Relaxed crystal structures

HfNbC2 (C2/m), relaxed in r2SCAN:
{"group": "C2/m", "cell": {"a": 10.679, "b": 3.221, "c": 5.577, "beta": 100.02}, "sites": [["Hf", "4i", 0.374, 0, 0.1251], ["Nb", "4i", 0.1232, 0, 0.3768], ["C", "2a", 0, 0, 0], ["C", "2d", 0.5, 0, 0.5], ["C", "4i", 0.251, 0, 0.7432]]}
